Relaxed structures from a DFT study of Ir on W's site in free-standing monolayer 2H-WSe2

They can include metastable forms and reference structures, such as a clean host or a free molecule. Learned potentials proposed many of the starting structures, and made any amorphous part.

A slab (IrSe72W35, charge +2, net moment 1 μB), relaxed in rev-vdW-DF2:
108
Lattice="19.8263 0 0 -9.9132 17.1701 0 0 0 19" pbc="T T F"
Se 3.294 1.911 7.819
Se 6.603 1.91 7.819
Se 9.913 1.909 7.814
Se 13.223 1.91 7.819
Se 16.533 1.911 7.819
Se 0 2.01 7.796
Se -1.657 4.814 7.811
Se 1.657 4.814 7.812
Se 4.958 4.771 7.814
Se 8.261 4.764 7.817
Se 11.565 4.764 7.817
Se 14.868 4.771 7.813
Se -3.308 7.643 7.817
Se 3.308 7.643 7.817
Se 6.608 7.622 7.814
Se 9.913 7.617 7.816
Se 13.218 7.622 7.814
Se 0 7.656 7.814
Se -4.961 10.491 7.818
Se -1.654 10.504 7.817
Se 1.654 10.504 7.817
Se 4.961 10.491 7.818
Se 8.256 10.468 7.817
Se 11.571 10.468 7.817
Se -6.595 13.34 7.788
Se 6.595 13.341 7.788
Se 9.913 13.298 7.802
Se -3.308 13.359 7.823
Se 0 13.363 7.816
Se 3.308 13.359 7.823
Se -4.967 16.21 7.806
Se -1.658 16.224 7.82
Se 1.658 16.223 7.82
Se 4.967 16.211 7.806
Se -8.32 16.202 7.897
Se 8.322 16.202 7.897
W 3.318 -0.001 9.5
W 6.59 0.002 9.5
W 9.913 0.009 9.5
W 13.236 0.002 9.5
W 16.509 -0.001 9.499
Ir 0.001 0.212 9.499
W -1.644 2.911 9.5
W 1.644 2.911 9.5
W 4.947 2.868 9.5
W 8.261 2.858 9.501
W 11.566 2.858 9.5
W 14.878 2.868 9.5
W 3.315 5.734 9.501
W 6.607 5.718 9.501
W 9.913 5.715 9.501
W 13.219 5.718 9.501
W 16.512 5.733 9.501
W 0 5.753 9.501
W -1.655 8.597 9.501
W 1.655 8.597 9.501
W 4.964 8.583 9.501
W 8.259 8.567 9.5
W 11.568 8.567 9.5
W 14.862 8.583 9.501
W -3.31 11.448 9.501
W 3.31 11.448 9.501
W 6.614 11.45 9.5
W 9.913 11.413 9.5
W 13.212 11.45 9.5
W 0 11.457 9.501
W 8.254 14.194 9.5
W 11.573 14.193 9.5
W -4.977 14.311 9.5
W -1.653 14.316 9.501
W 1.653 14.316 9.5
W 4.977 14.311 9.5
Se -8.321 16.202 11.101
Se 8.322 16.203 11.101
Se 3.293 1.91 11.181
Se 6.603 1.91 11.182
Se 9.913 1.909 11.187
Se 13.223 1.91 11.182
Se 16.533 1.91 11.18
Se 0 2.008 11.203
Se -1.657 4.814 11.189
Se 1.657 4.813 11.189
Se 4.958 4.771 11.188
Se 8.261 4.764 11.184
Se 11.565 4.764 11.184
Se 14.868 4.771 11.187
Se -3.309 7.643 11.184
Se 3.308 7.643 11.184
Se 6.608 7.622 11.187
Se 9.913 7.617 11.185
Se 13.218 7.622 11.187
Se 0 7.656 11.187
Se -4.962 10.491 11.183
Se -1.654 10.504 11.185
Se 1.654 10.504 11.184
Se 4.962 10.491 11.183
Se 8.256 10.468 11.184
Se 11.57 10.468 11.184
Se -6.595 13.341 11.212
Se 6.595 13.341 11.212
Se 9.913 13.299 11.197
Se -3.308 13.359 11.178
Se 0 13.364 11.185
Se 3.308 13.36 11.178
Se -4.967 16.21 11.194
Se -1.658 16.224 11.181
Se 1.658 16.224 11.181
Se 4.968 16.211 11.193

A slab (IrSe72W35, charge +1), relaxed in rev-vdW-DF2:
108
Lattice="19.8263 0 0 -9.9132 17.1701 0 0 0 19" pbc="T T F"
Se 3.28 1.908 7.824
Se 6.594 1.905 7.822
Se 9.913 1.902 7.815
Se 13.232 1.905 7.821
Se 16.547 1.908 7.823
Se 0 2.066 7.761
Se -1.659 4.83 7.814
Se 1.659 4.83 7.814
Se 4.953 4.768 7.813
Se 8.258 4.756 7.818
Se 11.568 4.757 7.817
Se 14.874 4.769 7.812
Se 6.604 7.615 7.815
Se 9.913 7.607 7.814
Se 13.222 7.615 7.815
Se -3.308 7.651 7.816
Se 0 7.668 7.812
Se 3.308 7.651 7.816
Se -4.963 10.493 7.816
Se -1.656 10.511 7.817
Se 1.655 10.511 7.817
Se 4.963 10.493 7.815
Se 8.25 10.451 7.818
Se 11.577 10.451 7.818
Se 9.914 13.243 7.784
Se -6.617 13.343 7.791
Se 6.617 13.343 7.789
Se -3.319 13.362 7.826
Se 0 13.368 7.816
Se 3.319 13.362 7.824
Se -4.99 16.211 7.81
Se -1.666 16.222 7.822
Se 1.665 16.222 7.821
Se 4.99 16.211 7.808
Se -8.379 16.201 7.926
Se 8.38 16.201 7.924
W 9.913 0.004 9.499
Ir 0 0.332 9.5
W -1.628 2.924 9.499
W 1.628 2.924 9.5
W 4.937 2.867 9.5
W 8.258 2.851 9.5
W 11.568 2.851 9.499
W 14.889 2.867 9.499
W -3.317 5.744 9.499
W 3.317 5.744 9.5
W 6.602 5.71 9.5
W 9.913 5.707 9.499
W 13.224 5.71 9.499
W 0 5.77 9.499
W -1.654 8.604 9.499
W 1.654 8.604 9.499
W 4.961 8.587 9.499
W 8.258 8.551 9.499
W 11.568 8.551 9.499
W 14.865 8.586 9.499
W -6.609 11.446 9.5
W -3.315 11.449 9.5
W 3.315 11.449 9.499
W 6.609 11.446 9.499
W 9.913 11.386 9.5
W 0 11.463 9.499
W 8.305 14.156 9.499
W 11.522 14.156 9.501
W -4.991 14.312 9.501
W -1.657 14.315 9.5
W 1.657 14.315 9.499
W 4.991 14.312 9.499
W -6.622 17.164 9.501
W -3.336 17.167 9.5
W 3.335 17.167 9.499
W 6.622 17.164 9.499
Se -8.379 16.201 11.076
Se 8.379 16.201 11.074
Se 3.28 1.908 11.177
Se 6.594 1.906 11.178
Se 9.913 1.903 11.184
Se 13.232 1.905 11.177
Se 16.546 1.908 11.175
Se 0 2.067 11.239
Se -1.66 4.83 11.185
Se 1.659 4.83 11.185
Se 4.953 4.769 11.187
Se 8.258 4.757 11.181
Se 11.568 4.757 11.181
Se 14.873 4.768 11.186
Se 6.604 7.615 11.183
Se 9.913 7.607 11.185
Se 13.222 7.615 11.183
Se -3.308 7.651 11.183
Se 0 7.668 11.187
Se 3.308 7.651 11.183
Se -4.963 10.493 11.183
Se -1.655 10.511 11.182
Se 1.655 10.511 11.181
Se 4.963 10.493 11.183
Se 8.25 10.451 11.181
Se 11.576 10.45 11.181
Se 9.913 13.243 11.215
Se -6.617 13.342 11.21
Se 6.616 13.343 11.209
Se -3.319 13.362 11.175
Se 0 13.368 11.183
Se 3.319 13.362 11.173
Se -4.99 16.211 11.191
Se -1.665 16.222 11.178
Se 1.665 16.222 11.177
Se 4.99 16.211 11.189

A slab (IrSe72W35, net moment 1 μB), relaxed in rev-vdW-DF2:
108
Lattice="19.8263 0 0 -9.9132 17.1701 0 0 0 19" pbc="T T F"
Se 3.289 1.906 7.824
Se 6.599 1.903 7.823
Se 9.912 1.903 7.815
Se 13.226 1.902 7.825
Se 16.535 1.906 7.825
Se -0.002 2.062 7.75
Se -1.658 4.815 7.817
Se 1.655 4.815 7.817
Se 4.953 4.769 7.813
Se 8.258 4.761 7.817
Se 11.566 4.761 7.818
Se 14.871 4.769 7.814
Se -3.308 7.646 7.817
Se 3.306 7.646 7.817
Se 6.604 7.622 7.815
Se 9.912 7.617 7.814
Se 13.22 7.621 7.816
Se -0.001 7.661 7.811
Se -4.962 10.495 7.815
Se -1.655 10.505 7.816
Se 1.652 10.505 7.816
Se 4.96 10.495 7.816
Se 8.25 10.466 7.819
Se 11.574 10.466 7.819
Se 9.912 13.275 7.79
Se -6.611 13.351 7.788
Se -3.313 13.357 7.825
Se -0.001 13.361 7.814
Se 3.311 13.357 7.826
Se 6.608 13.351 7.789
Se -4.964 16.202 7.792
Se -1.658 16.217 7.819
Se 1.657 16.217 7.82
Se 4.962 16.202 7.794
Se -8.363 16.231 7.937
Se 8.359 16.231 7.938
W 9.912 0.001 9.498
Ir -0.002 0.32 9.501
W -1.647 2.913 9.501
W 1.645 2.913 9.5
W 4.942 2.868 9.498
W 8.26 2.854 9.498
W 11.564 2.854 9.498
W 14.882 2.868 9.5
W -3.315 5.74 9.499
W 3.313 5.739 9.498
W 6.603 5.716 9.497
W 9.912 5.714 9.497
W 13.221 5.716 9.498
W -0.001 5.764 9.499
W -1.654 8.6 9.498
W 1.651 8.6 9.498
W 4.959 8.588 9.498
W 8.257 8.562 9.497
W 11.567 8.562 9.497
W 14.865 8.589 9.498
W -3.311 11.445 9.497
W 3.308 11.445 9.498
W 9.912 11.408 9.498
W -6.605 11.456 9.497
W -0.001 11.457 9.498
W 6.602 11.456 9.498
W 8.286 14.169 9.499
W 11.537 14.17 9.498
W -4.981 14.315 9.497
W -1.652 14.311 9.498
W 1.65 14.311 9.498
W 4.978 14.315 9.499
W -6.558 17.163 9.498
W -3.325 17.155 9.498
W 3.322 17.155 9.499
W 6.556 17.163 9.501
Se -8.362 16.23 11.061
Se 8.36 16.229 11.063
Se 3.29 1.906 11.174
Se 6.599 1.902 11.172
Se 9.912 1.903 11.181
Se 13.225 1.903 11.174
Se 16.534 1.906 11.175
Se -0.001 2.062 11.25
Se -1.658 4.816 11.182
Se 1.656 4.816 11.181
Se 4.954 4.769 11.183
Se 8.258 4.761 11.178
Se 11.566 4.761 11.178
Se 14.87 4.77 11.184
Se -3.309 7.647 11.18
Se 3.306 7.646 11.18
Se 6.604 7.622 11.18
Se 9.912 7.617 11.181
Se 13.22 7.622 11.18
Se -0.001 7.662 11.186
Se -4.962 10.495 11.18
Se -1.655 10.505 11.18
Se 1.652 10.505 11.181
Se 4.96 10.494 11.181
Se 8.25 10.465 11.176
Se 11.574 10.466 11.176
Se 9.913 13.273 11.207
Se -6.61 13.351 11.207
Se -3.314 13.357 11.17
Se -0.002 13.36 11.182
Se 3.311 13.357 11.171
Se 6.608 13.35 11.208
Se -4.963 16.202 11.204
Se -1.658 16.217 11.177
Se 1.655 16.217 11.178
Se 4.961 16.202 11.206

A slab (IrSe72W35, charge -1), relaxed in rev-vdW-DF2:
108
Lattice="19.8263 0 0 -9.9132 17.1701 0 0 0 19" pbc="T T F"
Se 7.997 16.075 7.571
Se 4.816 16.177 7.738
Se 9.903 1.914 7.824
Se 13.186 1.913 7.785
Se 16.494 1.904 7.761
Se 0.068 1.958 7.758
Se -1.651 4.775 7.78
Se 1.679 4.774 7.793
Se 8.267 4.785 7.838
Se 11.559 4.789 7.822
Se 14.863 4.784 7.799
Se -3.308 7.633 7.821
Se 0.002 7.618 7.825
Se 3.311 7.621 7.833
Se 6.619 7.647 7.839
Se 9.916 7.658 7.84
Se 13.211 7.655 7.83
Se -4.96 10.508 7.844
Se -1.665 10.486 7.83
Se 1.634 10.471 7.822
Se 4.94 10.474 7.823
Se 8.277 10.523 7.836
Se -0.03 13.336 7.825
Se 3.25 13.317 7.795
Se 6.551 13.305 7.803
Se -1.667 16.208 7.834
Se 1.594 16.201 7.801
Se 3.392 1.885 7.862
Se 6.635 1.909 7.854
Se 4.979 4.774 7.85
Se 11.563 10.535 7.856
Se -6.615 13.405 7.904
Se -3.32 13.36 7.86
Se 9.971 13.446 7.887
Se -4.965 16.224 7.897
Se -8.385 16.372 8.141
Ir 19.209 0.11 9.242
W -1.615 2.86 9.428
W 6.494 17.079 9.388
W 1.787 2.9 9.497
W 5.002 2.875 9.544
W 8.28 2.876 9.521
W 11.565 2.867 9.491
W 14.851 2.856 9.451
W -3.297 5.707 9.484
W 0.002 5.692 9.487
W 3.299 5.72 9.516
W 6.626 5.745 9.523
W 9.918 5.742 9.513
W 13.221 5.733 9.496
W -4.954 8.585 9.512
W -1.653 8.573 9.504
W 1.652 8.571 9.507
W 4.954 8.586 9.516
W 8.265 8.615 9.519
W 11.567 8.609 9.521
W -3.299 11.44 9.526
W -0.01 11.43 9.509
W 3.283 11.431 9.499
W 6.59 11.432 9.503
W -6.596 11.456 9.539
W 9.904 11.496 9.531
W -1.65 14.304 9.524
W 1.627 14.293 9.491
W 4.887 14.298 9.459
W 8.181 14.35 9.45
W -3.27 17.165 9.541
W -0.012 17.168 9.504
W 3.251 17.166 9.464
W 3.398 0.056 9.646
W -4.936 14.313 9.577
W -8.202 14.367 9.649
Se 0.089 1.734 10.992
Se 16.526 1.862 11.077
Se 6.555 13.364 11.142
Se 4.891 16.205 11.138
Se 8.145 16.209 11.11
Se 6.654 1.918 11.219
Se 9.934 1.911 11.186
Se 13.223 1.904 11.152
Se -1.644 4.705 11.156
Se 14.878 4.745 11.155
Se 1.644 4.764 11.203
Se 4.975 4.799 11.205
Se 8.278 4.787 11.201
Se 11.577 4.773 11.179
Se -3.299 7.603 11.179
Se -0.003 7.599 11.173
Se 3.301 7.625 11.195
Se 13.221 7.632 11.19
Se 6.616 7.653 11.2
Se 9.917 7.65 11.197
Se -4.946 10.479 11.207
Se -1.648 10.469 11.196
Se 1.642 10.476 11.188
Se 4.938 10.494 11.19
Se 8.253 10.526 11.201
Se 11.555 10.52 11.206
Se -3.275 13.337 11.224
Se 0.002 13.338 11.191
Se 3.277 13.343 11.17
Se 9.867 13.441 11.196
Se -1.625 16.21 11.211
Se 1.637 16.207 11.171
Se 3.366 1.971 11.26
Se -6.564 13.329 11.264
Se -4.871 16.217 11.275
Se -8.044 16.169 11.429

A slab (IrSe72W35, charge -2, net moment 1 μB), relaxed in rev-vdW-DF2:
108
Lattice="19.8263 0 0 -9.9132 17.1701 0 0 0 19" pbc="T T F"
Se -8.121 16.131 7.623
Se 6.625 1.911 7.82
Se 9.931 1.906 7.848
Se 3.299 1.953 7.814
Se 1.635 4.817 7.847
Se 4.956 4.784 7.837
Se 8.268 4.771 7.839
Se 3.3 7.642 7.845
Se 6.608 7.633 7.835
Se 9.917 7.626 7.839
Se 13.23 7.618 7.849
Se -4.943 10.481 7.827
Se -1.644 10.489 7.842
Se 1.65 10.496 7.846
Se 4.947 10.493 7.844
Se 8.249 10.487 7.838
Se 11.573 10.477 7.821
Se -6.578 13.316 7.765
Se -3.282 13.342 7.811
Se 6.563 13.348 7.844
Se 9.874 13.331 7.812
Se 0.009 13.352 7.841
Se -4.908 16.209 7.764
Se -1.635 16.213 7.826
Se 13.246 1.902 7.889
Se -1.651 4.779 7.893
Se 11.581 4.762 7.859
Se 14.891 4.751 7.889
Se -3.299 7.63 7.862
Se -0.003 7.639 7.868
Se 3.3 13.357 7.868
Se 1.658 16.214 7.86
Se 4.955 16.214 7.891
Se 0.051 1.906 8.017
Se 16.568 1.884 7.974
Se 8.301 16.175 8.02
W 3.338 0.002 9.392
W 11.577 14.271 9.395
W 4.972 2.86 9.5
W 8.267 2.86 9.514
W 11.57 2.856 9.543
W 3.298 5.742 9.528
W 6.612 5.728 9.516
W 9.916 5.723 9.523
W 13.226 5.724 9.544
W -4.953 8.594 9.528
W -1.654 8.602 9.54
W 1.655 8.601 9.534
W 4.958 8.586 9.521
W 8.26 8.58 9.516
W 11.571 8.581 9.515
W -6.592 11.442 9.495
W -3.301 11.448 9.509
W 3.295 11.439 9.533
W 6.59 11.446 9.528
W 9.925 11.433 9.501
W -0.002 11.45 9.526
W -4.95 14.306 9.456
W -1.651 14.306 9.509
W 1.639 14.305 9.539
W -3.293 17.161 9.493
W -0.005 17.165 9.527
W 14.872 2.862 9.589
W -1.607 2.966 9.643
W 1.742 2.974 9.568
W -3.302 5.75 9.566
W -0.001 5.751 9.569
W 8.216 14.168 9.566
W 4.936 14.299 9.567
W 6.547 17.082 9.641
W 3.285 17.158 9.565
Ir 19.2 0.368 9.813
Se -8.479 16.341 10.855
Se -6.624 13.388 11.135
Se -4.994 16.214 11.134
Se 3.336 1.859 11.165
Se 6.613 1.897 11.183
Se 9.903 1.905 11.207
Se 13.202 1.904 11.243
Se 4.965 4.762 11.191
Se 8.259 4.767 11.196
Se 11.56 4.773 11.213
Se 14.866 4.786 11.244
Se 3.315 7.645 11.208
Se 6.613 7.63 11.198
Se 9.915 7.635 11.196
Se 13.217 7.643 11.208
Se -3.312 7.67 11.228
Se 0.005 7.671 11.227
Se -4.959 10.515 11.195
Se -1.66 10.515 11.209
Se 1.644 10.5 11.216
Se 4.952 10.48 11.208
Se 8.272 10.49 11.191
Se 11.579 10.494 11.184
Se 3.276 13.335 11.225
Se 9.973 13.347 11.168
Se -3.324 13.367 11.173
Se -0.021 13.355 11.208
Se -1.672 16.21 11.193
Se 1.617 16.207 11.226
Se 16.515 1.914 11.279
Se 1.68 4.843 11.264
Se -1.662 4.864 11.292
Se 6.563 13.297 11.264
Se 4.875 16.182 11.289
Se 0.065 2.119 11.377
Se 8.12 16.056 11.371
